Relaxed structures from a DFT study of CH3C(CH)OH adsorbed on Ru(0001)

They can include metastable forms and reference structures, such as a clean host or a free molecule. Learned potentials proposed many of the starting structures, and made any amorphous part.

A slab (C3H5ORu64), relaxed in rev-vdW-DF2 with the first 32 atoms held:
73
Lattice="10.8425 0 0 -5.4212 9.3898 0 0 0 25" pbc="T T F"
Ru 0 1.565 6
Ru 2.711 1.565 6
Ru 5.421 1.565 6
Ru 8.132 1.565 6
Ru -1.355 3.912 6
Ru 1.355 3.912 6
Ru 4.066 3.912 6
Ru 6.777 3.912 6
Ru -2.711 6.26 6
Ru 0 6.26 6
Ru 2.711 6.26 6
Ru 5.421 6.26 6
Ru -4.066 8.607 6
Ru -1.355 8.607 6
Ru 1.355 8.607 6
Ru 4.066 8.607 6
Ru 1.355 0.783 8.138
Ru 4.066 0.783 8.138
Ru 6.777 0.783 8.138
Ru 9.487 0.783 8.138
Ru 0 3.13 8.138
Ru 2.711 3.13 8.138
Ru 5.421 3.13 8.138
Ru 8.132 3.13 8.138
Ru -1.355 5.477 8.138
Ru 1.355 5.477 8.138
Ru 4.066 5.477 8.138
Ru 6.777 5.477 8.138
Ru -2.711 7.825 8.138
Ru 0 7.825 8.138
Ru 2.711 7.825 8.138
Ru 5.421 7.825 8.138
Ru 1.363 3.92 10.234
Ru 0.007 1.571 10.283
Ru 2.717 1.555 10.256
Ru 5.426 1.56 10.266
Ru 8.141 1.561 10.269
Ru -1.344 3.906 10.283
Ru 4.072 3.901 10.274
Ru 6.786 3.908 10.273
Ru -2.713 6.253 10.271
Ru 0.003 6.263 10.254
Ru 2.712 6.261 10.27
Ru 5.436 6.261 10.279
Ru -4.062 8.601 10.274
Ru -1.344 8.604 10.271
Ru 1.365 8.6 10.27
Ru 4.076 8.604 10.271
Ru 1.359 0.741 12.328
Ru 4.074 0.774 12.328
Ru 6.783 0.78 12.332
Ru 9.492 0.78 12.335
Ru 5.462 3.108 12.322
Ru 8.136 3.126 12.336
Ru -1.387 5.493 12.325
Ru 6.79 5.465 12.333
Ru -2.702 7.828 12.33
Ru 0.007 7.811 12.334
Ru 2.704 7.835 12.333
Ru 5.431 7.838 12.333
Ru -0.003 3.114 12.374
Ru 2.748 3.101 12.385
Ru 1.342 5.548 12.376
Ru 4.081 5.469 12.357
C 1.488 4.104 13.814
H 0.597 3.585 14.307
C 2.744 3.803 14.446
O 3.63 4.946 14.541
H 4.496 4.629 14.879
H 2.187 2.033 15.514
H 3.909 2.434 15.648
C 2.896 2.866 15.61
H 2.701 3.398 16.558

A slab (C3H5ORu64), relaxed in rev-vdW-DF2 with the first 32 atoms held:
73
Lattice="10.8425 0 0 -5.4212 9.3898 0 0 0 25" pbc="T T F"
Ru 0 1.565 6
Ru 2.711 1.565 6
Ru 5.421 1.565 6
Ru 8.132 1.565 6
Ru -1.355 3.912 6
Ru 1.355 3.912 6
Ru 4.066 3.912 6
Ru 6.777 3.912 6
Ru -2.711 6.26 6
Ru 0 6.26 6
Ru 2.711 6.26 6
Ru 5.421 6.26 6
Ru -4.066 8.607 6
Ru -1.355 8.607 6
Ru 1.355 8.607 6
Ru 4.066 8.607 6
Ru 1.355 0.783 8.138
Ru 4.066 0.783 8.138
Ru 6.777 0.783 8.138
Ru 9.487 0.783 8.138
Ru 0 3.13 8.138
Ru 2.711 3.13 8.138
Ru 5.421 3.13 8.138
Ru 8.132 3.13 8.138
Ru -1.355 5.477 8.138
Ru 1.355 5.477 8.138
Ru 4.066 5.477 8.138
Ru 6.777 5.477 8.138
Ru -2.711 7.825 8.138
Ru 0 7.825 8.138
Ru 2.711 7.825 8.138
Ru 5.421 7.825 8.138
Ru -2.711 6.246 10.235
Ru 0.011 1.559 10.276
Ru 2.717 1.561 10.267
Ru 5.428 1.56 10.273
Ru 8.14 1.553 10.271
Ru -1.345 3.915 10.279
Ru 1.363 3.909 10.268
Ru 4.074 3.91 10.268
Ru 6.779 3.915 10.268
Ru 5.429 6.25 10.262
Ru 0.004 6.253 10.264
Ru 2.719 6.254 10.274
Ru -4.06 8.607 10.274
Ru -1.352 8.604 10.273
Ru 1.364 8.604 10.266
Ru 4.068 8.609 10.27
Ru 1.356 0.789 12.335
Ru 4.074 0.782 12.332
Ru 6.771 0.775 12.332
Ru 9.498 0.782 12.33
Ru 0.018 3.117 12.329
Ru 2.715 3.129 12.333
Ru 5.427 3.138 12.332
Ru 8.137 3.09 12.327
Ru 1.361 5.475 12.331
Ru 4.082 5.477 12.336
Ru 0.041 7.847 12.322
Ru 2.708 7.815 12.33
Ru 5.388 7.842 12.322
Ru 6.731 5.447 12.411
Ru -1.33 5.461 12.394
Ru -2.698 7.851 12.37
C -2.797 6.197 13.793
H -2.929 7.332 14.147
C -1.876 5.552 14.679
H 8.001 3.619 14.762
H -0.833 7.148 14.975
C -2.125 4.229 15.338
O -1.001 6.292 15.429
H -1.188 3.671 15.473
H 8.277 4.408 16.336

A slab (C3H5ORu64), relaxed in rev-vdW-DF2 with the first 32 atoms held:
73
Lattice="10.8425 0 0 -5.4212 9.3898 0 0 0 25" pbc="T T F"
Ru 0 1.565 6
Ru 2.711 1.565 6
Ru 5.421 1.565 6
Ru 8.132 1.565 6
Ru -1.355 3.912 6
Ru 1.355 3.912 6
Ru 4.066 3.912 6
Ru 6.777 3.912 6
Ru -2.711 6.26 6
Ru 0 6.26 6
Ru 2.711 6.26 6
Ru 5.421 6.26 6
Ru -4.066 8.607 6
Ru -1.355 8.607 6
Ru 1.355 8.607 6
Ru 4.066 8.607 6
Ru 1.355 0.783 8.138
Ru 4.066 0.783 8.138
Ru 6.777 0.783 8.138
Ru 9.487 0.783 8.138
Ru 0 3.13 8.138
Ru 2.711 3.13 8.138
Ru 5.421 3.13 8.138
Ru 8.132 3.13 8.138
Ru -1.355 5.477 8.138
Ru 1.355 5.477 8.138
Ru 4.066 5.477 8.138
Ru 6.777 5.477 8.138
Ru -2.711 7.825 8.138
Ru 0 7.825 8.138
Ru 2.711 7.825 8.138
Ru 5.421 7.825 8.138
Ru -4.07 8.61 10.236
Ru 0.012 1.563 10.276
Ru 2.718 1.553 10.272
Ru 5.429 1.557 10.27
Ru 8.134 1.562 10.275
Ru -1.345 3.899 10.264
Ru 1.36 3.911 10.269
Ru 4.078 3.907 10.266
Ru 6.79 3.906 10.262
Ru 0.01 6.247 10.26
Ru -2.705 6.261 10.27
Ru 2.715 6.257 10.268
Ru 5.436 6.259 10.273
Ru -1.357 8.611 10.263
Ru 1.376 8.607 10.271
Ru 4.073 8.598 10.272
Ru 1.363 0.773 12.332
Ru 4.068 0.822 12.335
Ru 6.79 0.791 12.331
Ru 9.492 0.778 12.333
Ru 0.013 3.119 12.332
Ru 2.716 3.129 12.329
Ru 5.428 3.13 12.33
Ru 8.136 3.117 12.328
Ru 1.393 5.451 12.332
Ru 4.069 5.475 12.331
Ru 6.742 5.455 12.327
Ru 0.013 7.817 12.349
Ru 2.737 7.821 12.333
Ru 5.438 7.82 12.333
Ru -1.345 5.48 12.378
Ru -2.683 7.819 12.4
C -1.445 7.103 13.88
H -0.438 7.634 14.184
H -3.585 6.358 14.66
C -1.705 6.136 14.871
O -2.965 5.834 15.239
H 0.331 5.764 15.452
C -0.688 5.57 15.809
H -0.831 4.485 15.91
H -0.823 6.018 16.808

A slab (C3H5ORu64), relaxed in rev-vdW-DF2 with the first 32 atoms held:
73
Lattice="10.8425 0 0 -5.4212 9.3898 0 0 0 25" pbc="T T F"
Ru 0 1.565 6
Ru 2.711 1.565 6
Ru 5.421 1.565 6
Ru 8.132 1.565 6
Ru -1.355 3.912 6
Ru 1.355 3.912 6
Ru 4.066 3.912 6
Ru 6.777 3.912 6
Ru -2.711 6.26 6
Ru 0 6.26 6
Ru 2.711 6.26 6
Ru 5.421 6.26 6
Ru -4.066 8.607 6
Ru -1.355 8.607 6
Ru 1.355 8.607 6
Ru 4.066 8.607 6
Ru 1.355 0.783 8.138
Ru 4.066 0.783 8.138
Ru 6.777 0.783 8.138
Ru 9.487 0.783 8.138
Ru 0 3.13 8.138
Ru 2.711 3.13 8.138
Ru 5.421 3.13 8.138
Ru 8.132 3.13 8.138
Ru -1.355 5.477 8.138
Ru 1.355 5.477 8.138
Ru 4.066 5.477 8.138
Ru 6.777 5.477 8.138
Ru -2.711 7.825 8.138
Ru 0 7.825 8.138
Ru 2.711 7.825 8.138
Ru 5.421 7.825 8.138
Ru -1.362 3.915 10.231
Ru 0 1.565 10.271
Ru 2.723 1.558 10.252
Ru 5.422 1.563 10.267
Ru 8.14 1.566 10.266
Ru 1.36 3.9 10.26
Ru 4.08 3.908 10.254
Ru 6.784 3.904 10.275
Ru -2.7 6.259 10.274
Ru 0.009 6.254 10.282
Ru 2.715 6.254 10.272
Ru 5.428 6.262 10.274
Ru -4.053 8.6 10.282
Ru -1.345 8.601 10.274
Ru 1.367 8.6 10.265
Ru 4.073 8.601 10.272
Ru 4.102 0.766 12.329
Ru 6.778 0.778 12.332
Ru 9.455 0.759 12.331
Ru 5.434 3.125 12.331
Ru 8.149 3.127 12.329
Ru -1.366 5.47 12.323
Ru 4.105 5.492 12.316
Ru 6.784 5.473 12.333
Ru -2.692 7.807 12.335
Ru 0 7.843 12.331
Ru 2.724 7.83 12.333
Ru 5.427 7.823 12.332
Ru 1.362 0.769 12.353
Ru -0.009 3.084 12.371
Ru 2.735 3.151 12.407
Ru 1.362 5.484 12.361
C 1.247 2.592 13.908
H 1.297 1.584 14.411
C 2.127 3.558 14.484
O 1.579 4.897 14.53
H 2.284 5.504 14.849
H 3.443 2.265 15.572
C 3.046 3.285 15.641
H 3.904 3.975 15.643
H 2.502 3.397 16.595

A slab (C3H5ORu64), relaxed in rev-vdW-DF2 with the first 32 atoms held:
73
Lattice="10.8425 0 0 -5.4212 9.3898 0 0 0 25" pbc="T T F"
Ru 0 1.565 6
Ru 2.711 1.565 6
Ru 5.421 1.565 6
Ru 8.132 1.565 6
Ru -1.355 3.912 6
Ru 1.355 3.912 6
Ru 4.066 3.912 6
Ru 6.777 3.912 6
Ru -2.711 6.26 6
Ru 0 6.26 6
Ru 2.711 6.26 6
Ru 5.421 6.26 6
Ru -4.066 8.607 6
Ru -1.355 8.607 6
Ru 1.355 8.607 6
Ru 4.066 8.607 6
Ru 1.355 0.783 8.138
Ru 4.066 0.783 8.138
Ru 6.777 0.783 8.138
Ru 9.487 0.783 8.138
Ru 0 3.13 8.138
Ru 2.711 3.13 8.138
Ru 5.421 3.13 8.138
Ru 8.132 3.13 8.138
Ru -1.355 5.477 8.138
Ru 1.355 5.477 8.138
Ru 4.066 5.477 8.138
Ru 6.777 5.477 8.138
Ru -2.711 7.825 8.138
Ru 0 7.825 8.138
Ru 2.711 7.825 8.138
Ru 5.421 7.825 8.138
Ru -1.36 3.907 10.235
Ru 0.009 1.557 10.276
Ru 2.719 1.561 10.267
Ru 5.43 1.562 10.268
Ru 8.137 1.562 10.26
Ru 1.364 3.906 10.275
Ru 4.074 3.908 10.274
Ru 6.79 3.901 10.267
Ru -2.693 6.258 10.272
Ru -0.001 6.257 10.269
Ru 2.72 6.256 10.27
Ru 5.42 6.259 10.268
Ru -4.056 8.605 10.275
Ru -1.345 8.604 10.268
Ru 1.362 8.602 10.274
Ru 4.075 8.596 10.27
Ru 9.488 0.738 12.324
Ru 1.365 0.772 12.332
Ru 4.071 0.785 12.334
Ru 6.785 0.789 12.336
Ru 2.722 3.128 12.331
Ru 5.445 3.133 12.335
Ru 1.393 5.498 12.326
Ru 4.062 5.465 12.334
Ru 6.752 5.503 12.317
Ru -2.706 7.84 12.331
Ru 0.004 7.825 12.332
Ru 2.709 7.822 12.33
Ru 5.433 7.824 12.329
Ru 0.028 3.125 12.359
Ru 8.096 3.091 12.414
Ru -1.354 5.499 12.394
C -1.433 3.851 13.801
H -0.445 3.278 14.152
H 7.277 4.563 14.647
C -1.682 4.884 14.744
O -2.947 5.139 15.171
H 0.36 5.281 15.299
C -0.657 5.456 15.674
H -0.811 6.538 15.79
H -0.77 4.992 16.669
